Relaxed crystal structures

CaHI (P4/nmm), relaxed in rev-vdW-DF2:
{"group": "P4/nmm", "origin": 1, "cell": {"a": 3.99, "c": 8.756}, "sites": [["H", "2a", 0, 0, 0], ["Ca", "2c", 0, 0.5, 0.138], ["I", "2c", 0, 0.5, 0.6815]]}

Ca2AsI (R-3m), relaxed in rev-vdW-DF2:
{"group": "R-3m", "cell": {"a": 4.353, "c": 22.188}, "sites": [["As", "3a", 0, 0, 0], ["I", "3b", 0, 0, 0.5], ["Ca", "6c", 0, 0, 0.2685]]}

CaZnAsI (P-3m1), relaxed in rev-vdW-DF2:
{"group": "P-3m1", "cell": {"a": 4.225, "c": 14.104}, "sites": [["Zn", "2d", "1/3", "2/3", 0.0649], ["As", "2d", "1/3", "2/3", 0.8806], ["Ca", "2c", 0, 0, 0.2447], ["I", "2d", "1/3", "2/3", 0.3782]]}

Ca2Sn2S3I2 (P-3m1), relaxed in rev-vdW-DF2:
{"group": "P-3m1", "cell": {"a": 4.182, "c": 17.11}, "sites": [["S", "1a", 0, 0, 0], ["Sn", "2d", "1/3", "2/3", 0.097], ["S", "2d", "1/3", "2/3", 0.8024], ["Ca", "2c", 0, 0, 0.288], ["I", "2d", "1/3", "2/3", 0.3993]]}

CaBeAsI (P-3m1), relaxed in rev-vdW-DF2:
{"group": "P-3m1", "cell": {"a": 4.019, "c": 14.04}, "sites": [["Be", "2d", "1/3", "2/3", 0.0597], ["As", "2d", "1/3", "2/3", 0.8951], ["Ca", "2c", 0, 0, 0.2363], ["I", "2d", "1/3", "2/3", 0.3766]]}

CaI2 (P-3m1), relaxed in rev-vdW-DF2:
{"group": "P-3m1", "cell": {"a": 4.457, "c": 6.957}, "sites": [["Ca", "1a", 0, 0, 0], ["I", "2d", "1/3", "2/3", 0.2555]]}

CaSi2H4I2 (C2/m), relaxed in rev-vdW-DF2:
{"group": "C2/m", "cell": {"a": 7.889, "b": 4.119, "c": 11.858, "beta": 91.35}, "sites": [["Ca", "2a", 0, 0, 0], ["I", "4i", 0.6817, 0, 0.1543], ["Si", "4i", 0.7604, 0, 0.5519], ["H", "4i", 0.9272, 0, 0.6154], ["H", "4i", 0.6246, 0, 0.6384]]}

CaSi2H4I2 (C2/m), relaxed in r2SCAN+rVV10:
{"group": "C2/m", "cell": {"a": 7.896, "b": 4.113, "c": 11.873, "beta": 92.11}, "sites": [["Ca", "2a", 0, 0, 0], ["I", "4i", 0.6849, 0, 0.1544], ["Si", "4i", 0.7602, 0, 0.5515], ["H", "4i", 0.9256, 0, 0.6159], ["H", "4i", 0.6252, 0, 0.6358]]}

CaPI (P21/m), relaxed in rev-vdW-DF2:
{"group": "P2_1/m", "cell": {"a": 4.004, "b": 3.807, "c": 10.768, "beta": 87.79}, "sites": [["P", "2e", 0.8186, 0.25, 0.0065], ["Ca", "2e", 0.2816, 0.25, 0.2061], ["I", "2e", 0.2349, 0.25, 0.6491]]}

CaSi2H4I2 (Fmm2), relaxed in rev-vdW-DF2:
{"group": "Fmm2", "cell": {"a": 4.087, "b": 24.258, "c": 7.684}, "sites": [["Ca", "4a", 0, 0, 0], ["Si", "8c", 0, 0.2243, 0.1765], ["H", "8c", 0, 0.1872, 0.3325], ["H", "8c", 0, 0.1878, 0.0192], ["I", "8c", 0, 0.0805, 0.6753]]}

CaSi2H4I2 (P3m1), relaxed in rev-vdW-DF2:
{"group": "P3m1", "cell": {"a": 4.091, "c": 14.319}, "sites": [["Ca", "1a", 0, 0, 0], ["I", "1b", "1/3", "2/3", 0.1355], ["I", "1c", "2/3", "1/3", 0.8645], ["H", "1c", "2/3", "1/3", 0.2943], ["Si", "1c", "2/3", "1/3", 0.3993], ["Si", "1a", 0, 0, 0.4444], ["H", "1a", 0, 0, 0.5495], ["H", "1b", "1/3", "2/3", 0.638], ["H", "1b", "1/3", "2/3", 0.6907]]}
